Relaxed structures: R-3c Ga2O3(0001) on Fm-3m PbS(111)

3 cells of Ga2O3(0001) on 4 of PbS(111), with [01-10] along [01-1]; the film is strained by −2.6% and −2.6% in the plane and +2.1% along its normal. The learned potential PET-MAD placed the film on the substrate, for up to three pairs of terminations. DFT then relaxed up to 6 Å on each side of the interface, with the rest of the substrate held and the rest of the film rigid, and the same atoms of each slab alone.

The strained slab of R-3c Ga2O3(0001) alone (48 Ga and 72 O atoms), relaxed in r2SCAN+rVV10:
120
Lattice="4.2033 7.2804 0 -8.4066 0 0 0 0 30.24" pbc="T T F"
Ga -0.675 0.323 6.948
Ga -4.879 2.75 6.948
Ga -0.675 5.176 6.948
O -6.361 1.825 7.113
O -3.336 1.928 7.114
O -0.735 2.069 7.113
O -2.158 4.252 7.113
O 0.867 4.355 7.114
O -4.938 4.496 7.113
O 2.045 6.678 7.113
O -3.336 6.782 7.114
O -0.735 6.923 7.113
Ga -3.477 0.323 8.063
Ga 0.726 2.75 8.063
Ga -3.477 5.176 8.063
Ga -6.28 0.323 8.388
Ga -2.076 2.75 8.388
Ga 2.127 5.176 8.388
O -4.787 1.069 9.407
O -2.176 1.084 9.407
O -7.672 1.242 9.407
O -0.584 3.496 9.407
O 2.027 3.511 9.407
O -3.469 3.669 9.407
O -4.787 5.923 9.407
O -2.176 5.937 9.407
O 0.735 6.096 9.407
Ga -0.675 0.323 10.3
Ga -4.878 2.75 10.3
Ga -0.675 5.176 10.3
Ga -3.477 0.323 10.826
Ga 0.726 2.75 10.826
Ga -3.477 5.176 10.826
O -0.67 1.804 11.698
O -6.163 2.014 11.698
O -3.599 2.005 11.698
O -4.873 4.23 11.698
O -1.96 4.441 11.698
O 0.605 4.432 11.698
O -0.67 6.657 11.698
O -3.599 6.858 11.698
O 2.243 6.867 11.698
Ga -6.279 0.323 12.559
Ga -2.076 2.75 12.559
Ga 2.127 5.176 12.559
Ga -0.675 0.323 13.109
Ga -4.878 2.75 13.109
Ga -0.675 5.176 13.109
O -7.56 1.063 13.975
O -4.999 1.062 13.975
O -2.077 1.272 13.975
O -3.357 3.489 13.975
O -0.796 3.488 13.975
O 2.126 3.699 13.975
O 0.847 5.916 13.975
O 3.407 5.915 13.975
O -2.077 6.125 13.975
Ga -3.478 0.323 14.842
Ga 0.726 2.75 14.842
Ga -3.478 5.176 14.842
Ga -6.28 0.322 15.392
Ga -2.076 2.749 15.392
Ga 2.127 5.176 15.392
O -3.476 1.8 16.259
O -6.4 2.009 16.258
O -0.555 2.011 16.258
O 0.727 4.227 16.259
O -4.758 4.437 16.258
O -2.197 4.436 16.258
O -3.476 6.654 16.259
O -0.555 6.864 16.258
O 2.007 6.863 16.258
Ga -0.675 0.323 17.125
Ga -4.878 2.75 17.125
Ga -0.675 5.176 17.125
Ga -3.477 0.323 17.675
Ga 0.726 2.75 17.675
Ga -3.477 5.176 17.675
O -1.956 1.063 18.541
O 0.605 1.062 18.541
O -4.879 1.272 18.541
O -6.159 3.489 18.541
O -3.598 3.488 18.541
O -0.676 3.699 18.541
O -1.956 5.916 18.541
O 0.605 5.915 18.541
O 3.527 6.125 18.541
Ga -6.28 0.323 19.411
Ga -2.077 2.75 19.411
Ga 2.126 5.176 19.411
Ga -0.676 0.322 19.949
Ga -4.879 2.749 19.949
Ga -0.676 5.176 19.949
O -6.291 1.827 20.833
O -3.374 1.987 20.831
O -0.767 2.006 20.832
O -2.087 4.254 20.833
O -4.971 4.433 20.832
O 0.83 4.414 20.831
O 2.116 6.681 20.833
O -3.374 6.84 20.831
O -0.767 6.86 20.832
Ga -3.478 0.323 21.855
Ga 0.725 2.75 21.855
Ga -3.478 5.177 21.855
Ga -6.281 0.322 22.181
Ga -2.077 2.748 22.181
Ga 2.126 5.175 22.181
O -4.819 1.006 23.129
O -2.217 1.142 23.129
O -7.603 1.249 23.128
O -0.615 3.432 23.129
O 1.986 3.569 23.129
O -3.4 3.676 23.128
O -4.819 5.859 23.129
O -2.217 5.996 23.129
O 0.804 6.102 23.128
Ga -0.675 0.323 23.327
Ga -4.879 2.749 23.327
Ga -0.675 5.176 23.327
